Relaxed surfaces of Sc11B20Hg4 (P-6m2)

Miller indices refer to the conventional cell with roughly a = 3.2 Å, c = 48.6 Å. A slab's termination, or an adsorbate's site, needn't be the most stable one. Unless it was free, the lattice is the bulk crystal's, which may come from another functional.

A (0001) slab (20 B, 4 Hg and 11 Sc atoms), relaxed in r2SCAN:
35
Lattice="3.1557 0 0 -1.5779 2.7329 0 0 0 60.5645" pbc="T T F"
Hg 0 1.822 7.337
Hg 0 1.822 10.279
Sc 0 0 12.743
B 1.578 0.911 14.417
B 0 1.822 14.419
Sc 0 0 16.203
B 1.578 0.911 17.959
B 0 1.822 17.959
Sc 0 0 19.717
B 1.578 0.911 21.482
B 0 1.822 21.482
Sc 0 0 23.24
B 1.578 0.911 25.002
B 0 1.822 25.002
Sc 0 0 26.762
B 1.578 0.911 28.523
B 0 1.822 28.523
Sc 0 0 30.282
B 1.578 0.911 32.042
B 0 1.822 32.042
Sc 0 0 33.803
B 1.578 0.911 35.562
B 0 1.822 35.562
Sc 0 0 37.325
B 1.578 0.911 39.082
B 0 1.822 39.082
Sc 0 0 40.847
B 1.578 0.911 42.605
B 0 1.822 42.605
Sc 0 0 44.361
B 1.578 0.911 46.147
B 0 1.822 46.145
Sc 0 0 47.822
Hg 0 1.822 50.286
Hg 0 1.822 53.228

A (10-17) slab (100 B, 20 Hg and 55 Sc atoms), relaxed in r2SCAN with the first 57 atoms held:
175
Lattice="3.1557 0 0 1.5779 52.2152 0 0 0 27.6053" pbc="T T F"
B 1.578 43.235 11.525
B 3.156 6.128 11.6
B 3.156 50.786 11.561
Hg 1.578 14.248 11.86
B 3.156 27.768 12.288
B 1.578 35.349 12.336
B 1.578 5.793 12.447
B 3.156 42.901 12.373
B 1.578 50.453 12.409
Hg 3.156 23.282 12.48
Sc 1.578 25.887 12.527
Sc 3.156 33.37 12.536
Sc 1.578 40.929 12.575
Sc 3.156 48.482 12.612
Sc 3.156 3.826 12.651
Sc 1.578 11.309 12.66
B 1.578 31.402 12.74
B 3.156 38.958 12.778
B 1.578 46.51 12.814
B 1.578 1.847 12.851
B 3.156 9.421 12.896
Hg 1.578 16.906 12.906
B 3.156 31.069 13.588
B 1.578 38.625 13.626
B 3.156 1.513 13.699
B 1.578 9.094 13.747
B 3.156 46.176 13.662
Sc 1.578 29.101 13.792
Sc 3.156 36.649 13.827
Sc 3.156 7.093 13.938
Sc 1.578 44.205 13.865
Sc 3.156 51.761 13.903
Hg 1.578 19.623 13.976
B 3.156 27.108 13.986
B 1.578 34.682 14.031
B 1.578 5.127 14.142
B 3.156 42.234 14.068
B 1.578 49.785 14.104
Hg 3.156 13.246 14.403
B 1.578 26.767 14.831
B 3.156 34.348 14.879
B 1.578 41.9 14.916
B 3.156 4.792 14.99
Hg 1.578 22.281 15.023
B 3.156 49.451 14.952
Sc 3.156 24.886 15.069
Sc 1.578 32.369 15.079
Sc 3.156 39.927 15.118
Sc 1.578 2.825 15.194
Sc 3.156 10.307 15.203
Sc 1.578 47.481 15.155
B 3.156 30.4 15.283
B 1.578 37.957 15.321
B 3.156 0.845 15.394
B 1.578 8.419 15.439
Hg 3.156 15.904 15.449
B 3.156 45.509 15.357
Sc 1.578 12.913 7.254
Sc 3.156 35.332 7.503
Sc 1.578 42.865 7.537
Sc 3.156 5.742 7.615
Hg 1.578 19.015 7.566
Sc 3.156 50.414 7.574
B 1.578 33.574 7.877
B 3.156 41.098 7.908
B 1.578 48.646 7.944
B 1.578 3.976 7.985
B 3.156 11.434 7.994
B 3.156 33.14 8.539
B 3.156 3.54 8.636
B 1.578 40.661 8.562
B 3.156 48.209 8.597
B 1.578 11.065 8.712
Hg 3.156 15.134 8.651
Hg 1.578 21.838 8.741
Sc 1.578 31.131 8.651
Sc 3.156 38.669 8.711
Sc 1.578 46.215 8.745
Sc 1.578 1.548 8.785
Sc 3.156 9.067 8.821
B 1.578 36.677 9.005
B 3.156 44.219 9.033
B 1.578 7.101 9.11
B 3.156 29.329 9.115
B 1.578 51.767 9.071
Hg 1.578 24.492 9.76
B 1.578 28.898 9.75
B 3.156 36.37 9.8
B 1.578 43.91 9.828
B 3.156 6.79 9.905
Sc 3.156 27.049 9.908
B 3.156 51.458 9.865
Sc 3.156 12.334 10.149
Hg 3.156 17.706 10.098
Sc 1.578 34.4 10.07
Sc 3.156 41.936 10.101
Sc 1.578 49.485 10.138
Sc 1.578 4.822 10.18
B 3.156 32.398 10.216
B 1.578 39.917 10.24
B 3.156 2.796 10.314
B 3.156 47.465 10.276
B 1.578 10.389 10.354
B 1.578 32.075 11.047
B 3.156 39.598 11.079
B 1.578 47.146 11.114
B 1.578 2.48 11.152
B 3.156 10.076 11.2
Hg 3.156 20.585 11.299
Sc 3.156 30.142 11.303
Sc 1.578 37.66 11.289
Sc 3.156 45.207 11.32
Sc 3.156 0.544 11.36
Sc 1.578 8.1 11.388
B 1.578 28.103 11.457
B 3.156 35.692 11.509
B 1.578 30.069 16.109
B 3.156 37.647 16.134
B 1.578 0.54 16.207
B 1.578 45.201 16.171
B 3.156 8.126 16.267
Sc 3.156 28.048 16.27
Sc 1.578 35.617 16.305
Sc 3.156 43.182 16.341
Sc 1.578 6.089 16.427
Sc 1.578 50.736 16.377
B 1.578 26.086 16.519
B 3.156 33.661 16.606
B 1.578 41.232 16.639
B 3.156 4.133 16.719
Hg 3.156 18.574 16.723
B 3.156 48.786 16.675
Hg 1.578 12.279 17.004
B 3.156 25.743 17.355
B 1.578 33.355 17.429
B 1.578 3.826 17.543
B 3.156 40.926 17.464
B 1.578 48.482 17.501
Sc 1.578 23.831 17.574
Sc 3.156 1.763 17.747
Sc 3.156 31.25 17.656
Sc 1.578 38.866 17.676
Sc 3.156 46.425 17.711
Sc 1.578 9.269 17.812
Hg 3.156 21.25 17.773
B 1.578 29.288 17.795
B 3.156 36.93 17.793
B 1.578 44.489 17.828
B 3.156 7.403 17.921
B 3.156 52.045 17.865
Hg 1.578 14.934 18.257
B 3.156 28.869 18.433
B 1.578 36.539 18.447
B 3.156 44.099 18.485
B 1.578 51.655 18.521
B 1.578 7.008 18.58
Sc 1.578 27.089 18.921
B 3.156 25.071 19.015
Sc 3.156 34.863 18.97
Sc 1.578 42.429 19.011
Sc 3.156 49.985 19.048
Sc 3.156 5.327 19.092
B 1.578 32.74 19.217
B 1.578 3.209 19.335
B 3.156 40.314 19.259
B 1.578 47.869 19.296
Hg 1.578 17.745 19.533
Hg 3.156 11.134 19.612
B 3.156 32.59 19.632
B 1.578 24.679 19.724
B 1.578 40.158 19.678
B 3.156 47.713 19.714
B 3.156 3.048 19.752
Sc 3.156 23.173 20.446
Hg 1.578 20.538 20.584

A (10-11) slab (80 B, 16 Hg and 44 Sc atoms), relaxed in r2SCAN with the first 61 atoms held:
140
Lattice="3.1557 0 0 1.5779 48.6613 0 0 0 27.9155" pbc="T T F"
B 3.156 1.348 11.681
Sc 3.156 34.143 11.701
Hg 1.578 19.586 11.795
B 3.156 4.862 11.879
Sc 3.156 37.649 11.898
Hg 1.578 22.438 11.955
B 3.156 8.377 12.077
Hg 1.578 25.353 12.119
Sc 3.156 41.167 12.096
B 3.156 11.896 12.275
Hg 1.578 28.206 12.28
Sc 3.156 44.685 12.294
B 3.156 15.437 12.474
B 1.578 32.311 12.511
Sc 3.156 48.201 12.492
Sc 1.578 3.055 12.69
B 1.578 35.844 12.709
Sc 1.578 6.573 12.888
B 1.578 39.364 12.907
Sc 1.578 10.091 13.085
B 1.578 42.878 13.105
Sc 1.578 13.597 13.283
B 1.578 46.393 13.303
B 3.156 32.252 13.42
B 3.156 1.245 13.5
Sc 1.578 17.046 13.477
B 3.156 35.794 13.619
B 3.156 4.76 13.698
B 3.156 39.312 13.817
B 3.156 8.274 13.896
B 3.156 42.827 14.015
B 3.156 11.794 14.094
Sc 1.578 30.541 14.236
B 3.156 46.341 14.212
B 3.156 15.327 14.292
B 1.578 1.194 14.41
Sc 1.578 33.989 14.43
Hg 3.156 19.432 14.523
B 1.578 4.709 14.608
Sc 1.578 37.496 14.627
Hg 3.156 22.285 14.684
B 1.578 8.224 14.805
Hg 3.156 25.2 14.848
Sc 1.578 41.014 14.825
B 1.578 11.742 15.003
Hg 3.156 28.052 15.008
Sc 1.578 44.532 15.023
B 1.578 15.284 15.202
B 3.156 32.157 15.239
Sc 1.578 48.047 15.221
Sc 3.156 2.902 15.418
B 3.156 35.69 15.438
Sc 3.156 6.419 15.616
B 3.156 39.21 15.636
Sc 3.156 9.938 15.814
B 3.156 42.725 15.834
Sc 3.156 13.444 16.011
B 3.156 46.239 16.031
B 1.578 32.098 16.148
B 1.578 1.092 16.229
Sc 3.156 16.893 16.205
B 1.578 39.639 7.851
B 1.578 46.666 8.24
B 3.156 39.612 8.297
B 3.156 5.043 8.635
B 3.156 46.643 8.689
B 3.156 12 9.017
Sc 1.578 34.246 9.018
B 1.578 5.017 9.086
B 3.156 15.712 9.229
Sc 1.578 37.694 9.2
Sc 1.578 41.407 9.424
B 1.578 11.968 9.479
Sc 1.578 44.739 9.609
B 1.578 15.673 9.704
Sc 1.578 48.437 9.804
B 3.156 32.663 9.907
Sc 3.156 3.117 9.996
B 3.156 35.973 10.042
Sc 3.156 6.802 10.205
B 3.156 39.506 10.181
Sc 3.156 10.119 10.402
B 3.156 43.022 10.459
Sc 3.156 13.778 10.56
B 3.156 46.543 10.576
B 1.578 32.464 10.662
B 1.578 1.394 10.834
Sc 3.156 17.318 10.831
B 1.578 35.926 10.901
B 1.578 4.911 10.979
B 1.578 39.461 11.072
B 1.578 8.41 11.234
B 1.578 42.975 11.326
B 1.578 11.909 11.377
Sc 3.156 30.752 11.422
B 1.578 46.494 11.469
B 1.578 15.498 11.578
B 1.578 35.656 16.341
B 1.578 4.612 16.386
B 1.578 39.171 16.48
B 1.578 8.127 16.638
B 1.578 42.674 16.733
B 1.578 11.66 16.794
Sc 3.156 30.258 16.901
B 1.578 46.193 16.878
B 1.578 15.154 17.018
B 3.156 1.044 17.128
Sc 3.156 33.722 17.219
B 3.156 4.564 17.254
Sc 3.156 37.457 17.308
Hg 1.578 19.214 17.359
B 3.156 8.082 17.529
Sc 3.156 40.782 17.508
Hg 1.578 22.058 17.63
B 3.156 11.639 17.671
Sc 3.156 44.468 17.716
Hg 1.578 25.001 17.799
B 3.156 15.127 17.897
Hg 1.578 27.865 17.9
B 1.578 31.868 17.93
Sc 3.156 47.812 17.905
Sc 1.578 2.848 18.099
B 1.578 35.596 18.235
Sc 1.578 6.184 18.289
Sc 1.578 9.887 18.502
Sc 1.578 13.273 18.634
B 1.578 42.569 18.626
B 3.156 31.682 18.706
B 3.156 35.578 18.693
B 3.156 0.945 19.016
Sc 1.578 16.626 18.973
B 3.156 42.542 19.077
B 3.156 7.977 19.415
B 1.578 0.922 19.466
Sc 1.578 30.452 19.835
B 1.578 7.953 19.862
Hg 3.156 18.906 20.231
Hg 3.156 21.857 20.529
Hg 3.156 25.014 20.728
Hg 3.156 27.999 20.774

A (10-17) slab (100 B, 20 Hg and 55 Sc atoms), relaxed in r2SCAN with the first 60 atoms held:
175
Lattice="3.1557 0 0 1.5779 52.2152 0 0 0 27.5816" pbc="T T F"
Hg 1.578 21.625 11.489
B 3.156 29.11 11.499
B 1.578 36.684 11.544
B 3.156 44.236 11.581
B 1.578 51.788 11.617
B 1.578 7.129 11.656
Hg 3.156 15.249 11.916
B 1.578 28.769 12.344
B 3.156 36.35 12.392
B 1.578 43.903 12.429
B 3.156 6.795 12.503
Hg 1.578 24.283 12.536
B 3.156 51.454 12.465
Sc 3.156 26.889 12.583
Sc 1.578 34.371 12.592
Sc 3.156 41.93 12.631
Sc 1.578 4.827 12.707
Sc 3.156 12.31 12.716
Sc 1.578 49.484 12.668
B 3.156 32.403 12.796
B 1.578 39.96 12.834
B 3.156 2.848 12.907
B 3.156 47.511 12.87
B 1.578 10.422 12.952
Hg 3.156 17.907 12.962
B 1.578 32.07 13.644
B 3.156 39.626 13.682
B 1.578 47.177 13.718
B 1.578 2.514 13.755
B 3.156 10.095 13.803
Sc 3.156 30.103 13.848
Sc 1.578 37.65 13.883
Sc 3.156 45.206 13.921
Sc 3.156 0.547 13.959
Sc 1.578 8.095 13.994
Hg 3.156 20.624 14.032
B 1.578 28.109 14.042
B 3.156 35.683 14.087
B 1.578 43.235 14.124
B 3.156 6.128 14.199
B 3.156 50.786 14.16
Hg 1.578 14.248 14.459
B 3.156 27.768 14.887
B 1.578 35.349 14.935
B 1.578 5.793 15.046
B 3.156 42.901 14.972
B 1.578 50.453 15.008
Hg 3.156 23.282 15.079
Sc 1.578 25.887 15.126
Sc 3.156 33.37 15.135
Sc 1.578 40.929 15.174
Sc 3.156 48.482 15.211
Sc 3.156 3.826 15.25
Sc 1.578 11.309 15.259
B 1.578 31.402 15.339
B 1.578 1.847 15.45
B 3.156 38.958 15.377
B 1.578 46.51 15.413
B 3.156 9.421 15.495
Hg 1.578 16.906 15.505
Hg 1.578 26.708 7.148
Sc 3.156 13.932 7.323
Sc 3.156 29.153 7.506
Hg 3.156 19.908 7.598
Sc 1.578 36.338 7.557
Sc 3.156 43.866 7.594
Sc 1.578 51.416 7.63
Sc 1.578 6.745 7.671
B 3.156 34.579 7.931
B 3.156 4.979 8.041
B 1.578 42.099 7.964
B 3.156 49.647 8
B 1.578 12.447 8.053
B 1.578 34.14 8.589
B 3.156 41.662 8.618
B 1.578 4.542 8.692
Hg 1.578 16.168 8.727
B 1.578 49.211 8.653
Sc 3.156 2.55 8.841
B 3.156 12.075 8.769
Hg 3.156 22.71 8.812
Sc 3.156 32.193 8.771
Sc 1.578 39.671 8.767
Sc 3.156 47.216 8.801
Sc 1.578 10.073 8.876
B 1.578 30.148 9.011
B 1.578 0.554 9.127
B 3.156 37.679 9.057
B 1.578 45.22 9.089
B 3.156 8.105 9.165
Hg 3.156 25.381 9.805
B 3.156 29.835 9.822
B 3.156 0.245 9.921
B 1.578 37.369 9.851
B 3.156 44.912 9.884
B 1.578 7.793 9.961
Sc 1.578 27.913 9.99
Sc 3.156 35.396 10.126
Sc 3.156 5.824 10.235
Sc 1.578 13.339 10.209
Hg 1.578 18.754 10.206
Sc 1.578 42.936 10.157
Sc 3.156 50.486 10.194
B 1.578 33.384 10.272
B 3.156 40.917 10.297
B 1.578 48.467 10.332
B 1.578 3.798 10.37
B 3.156 11.393 10.41
B 3.156 33.058 11.109
B 1.578 40.598 11.134
B 3.156 3.483 11.208
B 3.156 48.147 11.17
B 1.578 11.079 11.257
Sc 1.578 31.118 11.317
Sc 3.156 38.658 11.342
Sc 1.578 1.545 11.416
Sc 3.156 9.101 11.443
Sc 1.578 46.208 11.376
B 3.156 31.085 16.154
B 1.578 38.648 16.19
B 3.156 46.203 16.227
B 3.156 1.541 16.263
B 1.578 9.125 16.323
Sc 1.578 29.054 16.323
Sc 3.156 36.627 16.36
Sc 1.578 44.184 16.397
Sc 3.156 51.737 16.433
Sc 3.156 7.089 16.482
B 3.156 27.09 16.602
B 1.578 34.677 16.657
B 3.156 42.235 16.694
B 1.578 49.788 16.731
B 1.578 5.133 16.775
Hg 1.578 19.527 16.786
Hg 3.156 13.204 17.018
B 1.578 26.744 17.426
B 3.156 34.372 17.482
B 1.578 41.93 17.52
B 3.156 4.826 17.599
B 3.156 49.483 17.557
Sc 3.156 24.786 17.687
Sc 1.578 32.306 17.692
Sc 3.156 39.872 17.73
Sc 1.578 2.763 17.802
Hg 1.578 22.201 17.825
B 3.156 30.359 17.816
B 1.578 37.936 17.849
Sc 1.578 47.426 17.767
B 3.156 0.83 17.921
Sc 3.156 10.26 17.871
B 3.156 45.491 17.884
B 1.578 8.398 17.977
Hg 3.156 15.792 18.241
B 1.578 29.964 18.459
B 3.156 37.544 18.505
B 1.578 45.1 18.54
B 1.578 0.44 18.577
B 3.156 8.001 18.636
Sc 3.156 28.262 18.97
Sc 1.578 35.871 19.028
Sc 1.578 6.323 19.148
Sc 3.156 43.431 19.068
Sc 1.578 50.987 19.105
B 1.578 26.142 19.219
B 3.156 33.754 19.275
B 1.578 41.316 19.314
B 3.156 4.207 19.391
B 3.156 48.871 19.352
Hg 3.156 18.582 19.492
Hg 1.578 12.104 19.694
B 3.156 26.005 19.652
B 1.578 33.598 19.692
B 3.156 41.16 19.733
B 1.578 4.046 19.809
B 1.578 48.715 19.769

A (10-14) slab (80 B, 16 Hg and 44 Sc atoms), relaxed in r2SCAN with the first 74 atoms held:
140
Lattice="3.1557 0 0 0 49.7991 0 0 0 29.0385" pbc="T T F"
B 1.578 42.448 11.696
Sc 1.578 1.635 11.851
B 1.578 35.175 11.927
B 1.578 10.625 12.006
B 0 31.515 12.037
B 0 6.986 12.121
Sc 0 40.527 12.198
Sc 0 15.907 12.26
Hg 0 24.324 12.287
B 0 49.516 12.353
B 1.578 45.883 12.469
Sc 1.578 5.073 12.624
Sc 1.578 29.693 12.561
B 1.578 38.614 12.701
B 1.578 14.077 12.783
B 0 34.976 12.816
B 0 10.424 12.894
Hg 0 27.111 12.914
Sc 0 43.964 12.971
B 0 3.151 13.125
B 1.578 49.316 13.242
Sc 1.578 33.063 13.319
Sc 1.578 8.511 13.398
B 1.578 42.048 13.474
B 0 38.414 13.59
B 0 13.885 13.673
Hg 1.578 18.088 13.685
Sc 0 47.399 13.744
B 0 31.123 13.817
B 0 6.586 13.898
B 1.578 2.951 14.014
Sc 1.578 36.489 14.09
Sc 1.578 11.937 14.169
B 1.578 45.483 14.246
Hg 1.578 20.876 14.312
B 0 41.849 14.363
Sc 0 1.036 14.517
B 0 34.575 14.593
B 0 10.025 14.672
B 1.578 30.915 14.704
B 1.578 6.386 14.787
Sc 1.578 15.307 14.927
Sc 1.578 39.927 14.864
Hg 1.578 23.724 14.953
B 1.578 48.916 15.019
B 0 45.283 15.135
Sc 0 29.093 15.227
Sc 0 4.473 15.29
B 0 13.477 15.449
B 0 38.014 15.367
B 1.578 34.376 15.482
B 1.578 9.824 15.561
Hg 1.578 26.511 15.58
Sc 1.578 43.364 15.637
B 1.578 2.551 15.792
B 0 48.716 15.908
Sc 0 32.463 15.986
Sc 0 7.911 16.064
B 0 41.449 16.14
B 1.578 13.285 16.339
B 1.578 37.814 16.256
Hg 0 17.489 16.351
Sc 1.578 46.799 16.41
B 1.578 30.523 16.483
B 1.578 5.986 16.564
B 0 2.351 16.68
Sc 0 11.337 16.835
Sc 0 35.889 16.757
B 0 44.883 16.913
Hg 0 20.276 16.979
B 1.578 41.249 17.029
Sc 1.578 0.436 17.183
B 1.578 9.425 17.338
B 1.578 33.975 17.26
B 1.578 15.138 7.829
Sc 1.578 9.617 8.127
B 0 15.037 8.28
B 0 7.934 8.764
Sc 1.578 13.017 8.844
Sc 0 2.172 9.213
B 0 11.156 9.403
B 1.578 7.601 9.47
Sc 1.578 16.55 9.628
B 0 35.655 9.658
B 1.578 0.464 9.841
Sc 0 5.668 9.926
B 0 14.643 10.118
B 1.578 35.56 10.086
B 1.578 10.982 10.238
B 1.578 3.737 10.498
B 0 0.143 10.562
Sc 0 33.468 10.624
Sc 0 9.109 10.806
Hg 0 18.764 10.863
B 1.578 14.469 11.001
Sc 1.578 47.956 11.028
B 1.578 7.134 11.245
B 0 42.554 11.163
B 0 3.559 11.333
B 1.578 31.802 11.346
Sc 0 12.544 11.483
Hg 0 21.515 11.504
Sc 0 37.182 11.473
B 0 46.207 11.762
B 0 5.713 17.261
B 0 30.326 17.356
Sc 0 39.323 17.546
Sc 0 14.617 17.6
B 0 48.267 17.707
Hg 0 23.115 17.834
B 1.578 44.72 17.786
B 0 9.314 17.875
Sc 1.578 28.437 17.864
Sc 1.578 4.102 18
B 0 33.769 18.096
B 1.578 37.408 18.054
Sc 0 42.769 18.232
Hg 0 25.92 18.437
B 1.578 47.967 18.407
B 0 2.049 18.549
Sc 1.578 31.846 18.674
B 1.578 40.878 18.793
B 0 37.218 18.926
B 1.578 1.965 18.993
Hg 1.578 16.746 19.12
B 0 29.904 19.101
Sc 0 46.232 19.133
Sc 1.578 35.203 19.372
B 0 40.702 19.629
B 1.578 44.258 19.558
Hg 1.578 19.637 19.842
B 1.578 29.62 19.85
Sc 1.578 38.861 20.187
B 0 43.932 20.271
Hg 1.578 22.693 20.72
Sc 0 28.226 20.783
B 0 36.813 20.767
Sc 1.578 42.258 20.911
B 1.578 36.718 21.199
Hg 1.578 25.644 21.289

A (10-12) slab (80 B, 16 Hg and 44 Sc atoms), relaxed in r2SCAN with the first 70 atoms held:
140
Lattice="3.1557 0 0 0 48.891 0 0 0 28.7649" pbc="T T F"
B 0 15.357 11.743
B 1.578 39.433 11.701
B 0 32.304 11.816
Sc 0 48.28 11.78
B 1.578 8.236 11.858
B 1.578 42.931 12.095
Sc 0 2.888 12.173
Hg 0 19.443 12.202
B 0 35.829 12.212
B 1.578 11.738 12.252
Hg 0 22.282 12.522
Sc 1.578 30.55 12.535
B 1.578 46.429 12.488
Sc 0 6.389 12.567
B 1.578 15.263 12.649
B 0 39.331 12.606
Hg 0 25.183 12.848
B 1.578 1.036 12.882
Sc 1.578 33.983 12.921
Sc 0 9.891 12.961
B 0 42.83 13
Hg 0 28.022 13.167
B 1.578 4.534 13.275
Sc 1.578 37.472 13.314
Sc 0 13.381 13.354
B 0 46.327 13.393
B 0 32.108 13.627
B 1.578 8.032 13.669
Sc 0 16.813 13.74
Sc 1.578 40.974 13.708
B 0 0.934 13.787
B 0 35.625 14.023
B 1.578 11.535 14.063
Sc 1.578 44.475 14.102
B 0 4.432 14.18
B 0 39.128 14.417
B 1.578 15.052 14.458
B 1.578 31.999 14.532
Sc 1.578 47.974 14.495
B 0 7.93 14.574
B 0 42.626 14.81
Sc 1.578 2.582 14.889
Hg 1.578 19.137 14.918
B 1.578 35.524 14.928
B 0 11.432 14.968
Hg 1.578 21.976 15.237
B 0 46.124 15.204
Sc 1.578 6.084 15.283
Sc 0 30.244 15.251
B 1.578 39.026 15.322
B 0 14.957 15.365
B 0 0.73 15.597
Hg 1.578 24.878 15.564
Sc 0 33.677 15.637
Sc 1.578 9.586 15.677
B 1.578 42.524 15.716
Hg 1.578 27.717 15.883
B 0 4.228 15.991
Sc 0 37.167 16.03
Sc 1.578 13.075 16.07
B 1.578 46.022 16.109
B 1.578 31.803 16.343
B 0 7.726 16.385
Sc 0 40.668 16.424
B 1.578 0.628 16.503
Sc 1.578 16.508 16.456
B 1.578 35.319 16.739
B 0 11.229 16.779
Sc 0 44.17 16.818
B 1.578 4.126 16.896
B 1.578 1.596 7.845
B 0 1.554 8.284
B 1.578 8.592 8.637
Sc 1.578 48.419 9.036
B 0 8.544 9.084
B 1.578 15.61 9.412
Sc 1.578 3.279 9.513
B 0 43.118 9.742
Sc 1.578 6.594 9.896
B 0 15.556 9.875
B 0 46.884 9.941
B 0 1.355 10.166
B 1.578 43.071 10.202
Sc 1.578 10.281 10.294
Sc 0 34.205 10.27
B 0 4.832 10.642
Sc 1.578 13.618 10.662
Sc 0 37.758 10.687
B 1.578 46.675 10.684
B 1.578 1.248 11.045
B 0 8.337 10.965
Sc 0 41.162 11.024
Sc 1.578 17.187 11.066
B 1.578 32.553 11.078
B 0 11.829 11.408
B 1.578 35.94 11.352
Sc 0 44.851 11.355
B 1.578 4.732 11.503
B 1.578 38.862 17.143
B 1.578 7.632 17.227
B 0 14.759 17.159
B 0 31.644 17.228
Sc 0 47.658 17.239
B 1.578 42.363 17.511
Sc 0 2.182 17.567
B 0 35.2 17.631
B 1.578 11.13 17.671
Hg 0 18.777 17.723
Sc 1.578 29.793 17.89
B 1.578 45.8 17.931
Sc 0 5.871 17.969
B 1.578 14.698 18.037
B 0 38.792 18.036
Hg 0 21.592 18.161
Sc 0 9.202 18.343
Sc 1.578 33.214 18.39
B 0 42.279 18.367
Hg 0 24.508 18.491
Sc 0 12.847 18.737
Sc 1.578 36.908 18.709
B 0 45.565 18.684
B 1.578 3.92 18.774
Hg 0 27.353 18.765
B 0 31.333 19.003
Sc 1.578 40.541 19.111
B 0 3.871 19.222
Sc 0 16.12 19.193
B 0 34.988 19.508
Sc 1.578 43.956 19.493
B 1.578 10.922 19.556
B 1.578 31.109 19.77
B 0 38.632 19.92
B 0 10.872 20.007
B 1.578 34.955 19.978
B 1.578 38.565 20.38
Hg 1.578 18.325 20.574
Sc 0 29.825 20.835
Hg 1.578 21.246 21.044
Hg 1.578 24.361 21.417
Hg 1.578 27.331 21.641

A (10-13) slab (80 B, 16 Hg and 44 Sc atoms), relaxed in r2SCAN with the first 65 atoms held:
140
Lattice="3.1557 0 0 1.5779 49.2714 0 0 0 28.449" pbc="T T F"
B 3.156 35.451 11.742
Hg 3.156 24.787 11.79
Sc 1.578 30.163 11.774
B 3.156 3.993 11.977
B 1.578 42.549 12.016
Sc 3.156 47.907 11.996
Sc 3.156 16.38 12.219
B 1.578 11.092 12.251
Hg 3.156 27.604 12.266
Sc 1.578 33.569 12.348
B 3.156 38.926 12.329
Sc 1.578 2.108 12.582
B 3.156 7.465 12.563
B 1.578 46.02 12.602
B 1.578 14.582 12.84
B 3.156 31.658 12.95
Sc 1.578 37.031 12.933
B 3.156 42.398 12.914
B 3.156 10.94 13.149
B 3.156 0.219 13.188
Sc 1.578 5.582 13.169
Hg 1.578 18.636 13.524
B 3.156 35.147 13.539
Sc 1.578 40.506 13.519
B 3.156 45.869 13.5
B 3.156 14.438 13.739
B 3.156 3.69 13.773
Sc 1.578 9.057 13.755
B 1.578 31.499 13.847
Hg 1.578 21.453 13.999
B 1.578 0.068 14.086
B 3.156 38.623 14.125
Sc 1.578 43.98 14.105
Sc 1.578 12.52 14.339
B 3.156 7.161 14.359
B 1.578 34.997 14.437
Hg 1.578 24.332 14.485
Sc 3.156 29.708 14.468
B 1.578 3.539 14.672
B 3.156 42.095 14.711
Sc 1.578 47.452 14.691
B 3.156 10.637 14.946
Sc 1.578 15.926 14.914
Hg 1.578 27.149 14.96
Sc 3.156 33.114 15.043
B 1.578 38.472 15.024
Sc 3.156 1.653 15.277
B 1.578 7.01 15.257
B 3.156 45.565 15.297
B 3.156 14.127 15.535
B 1.578 31.203 15.645
Sc 3.156 36.576 15.628
B 1.578 41.943 15.609
B 1.578 10.485 15.844
Sc 3.156 5.127 15.864
B 3.156 49.036 15.882
Hg 3.156 18.181 16.219
B 1.578 34.693 16.234
Sc 3.156 40.051 16.214
B 1.578 45.414 16.195
Sc 3.156 8.602 16.45
B 1.578 13.983 16.434
B 1.578 3.235 16.468
B 3.156 31.044 16.542
Hg 3.156 20.998 16.694
B 1.578 15.392 7.837
B 3.156 15.314 8.292
Sc 1.578 9.923 8.43
B 3.156 4.443 8.759
Sc 1.578 13.333 8.968
B 1.578 4.37 9.206
B 3.156 8.304 9.166
Sc 1.578 48.274 9.341
B 3.156 11.511 9.629
Sc 1.578 16.893 9.563
Sc 3.156 33.955 9.709
Sc 3.156 2.402 9.914
B 1.578 8.014 9.892
B 3.156 15.015 10.148
B 3.156 46.619 10.054
Sc 3.156 37.474 10.328
Sc 3.156 6.127 10.436
B 1.578 32.26 10.42
B 1.578 11.379 10.47
B 1.578 0.623 10.553
Hg 3.156 19.168 10.673
B 1.578 46.344 10.795
B 1.578 35.616 10.891
Sc 3.156 40.953 10.914
B 1.578 14.886 11.042
B 1.578 4.109 11.08
Sc 3.156 9.546 11.146
B 3.156 31.985 11.141
Hg 3.156 21.946 11.159
B 3.156 0.486 11.404
Sc 3.156 44.446 11.38
B 1.578 39.07 11.466
Sc 3.156 12.99 11.629
B 1.578 7.601 11.69
Sc 3.156 43.5 16.743
B 1.578 38.182 16.819
B 1.578 48.929 16.781
Sc 3.156 12.169 16.994
B 1.578 6.662 17.058
Sc 1.578 29.13 17.083
B 3.156 34.514 17.115
B 3.156 3.125 17.311
Hg 3.156 23.843 17.394
B 1.578 41.68 17.421
Sc 3.156 46.947 17.4
Sc 3.156 15.414 17.613
B 1.578 10.252 17.733
B 3.156 38.042 17.705
B 3.156 6.395 17.798
Hg 3.156 26.658 17.832
Sc 1.578 32.512 17.766
B 1.578 45.091 17.945
Sc 1.578 1.35 17.954
B 3.156 10.178 18.2
B 3.156 30.606 18.284
Sc 1.578 36.134 18.258
B 3.156 41.562 18.299
Sc 1.578 4.751 18.52
B 3.156 44.848 18.661
B 1.578 48.665 18.659
Sc 1.578 39.67 18.884
Hg 1.578 17.594 19.035
B 1.578 30.339 19.036
B 3.156 34.2 18.983
B 3.156 48.585 19.113
B 1.578 34.148 19.461
Sc 1.578 43.324 19.516
Hg 1.578 20.489 19.596
B 3.156 37.726 19.567
Sc 3.156 29.001 20.03
B 1.578 37.634 20.042
B 3.156 41.324 20.184
Hg 1.578 23.531 20.3
B 1.578 41.243 20.635
Hg 1.578 26.471 20.708
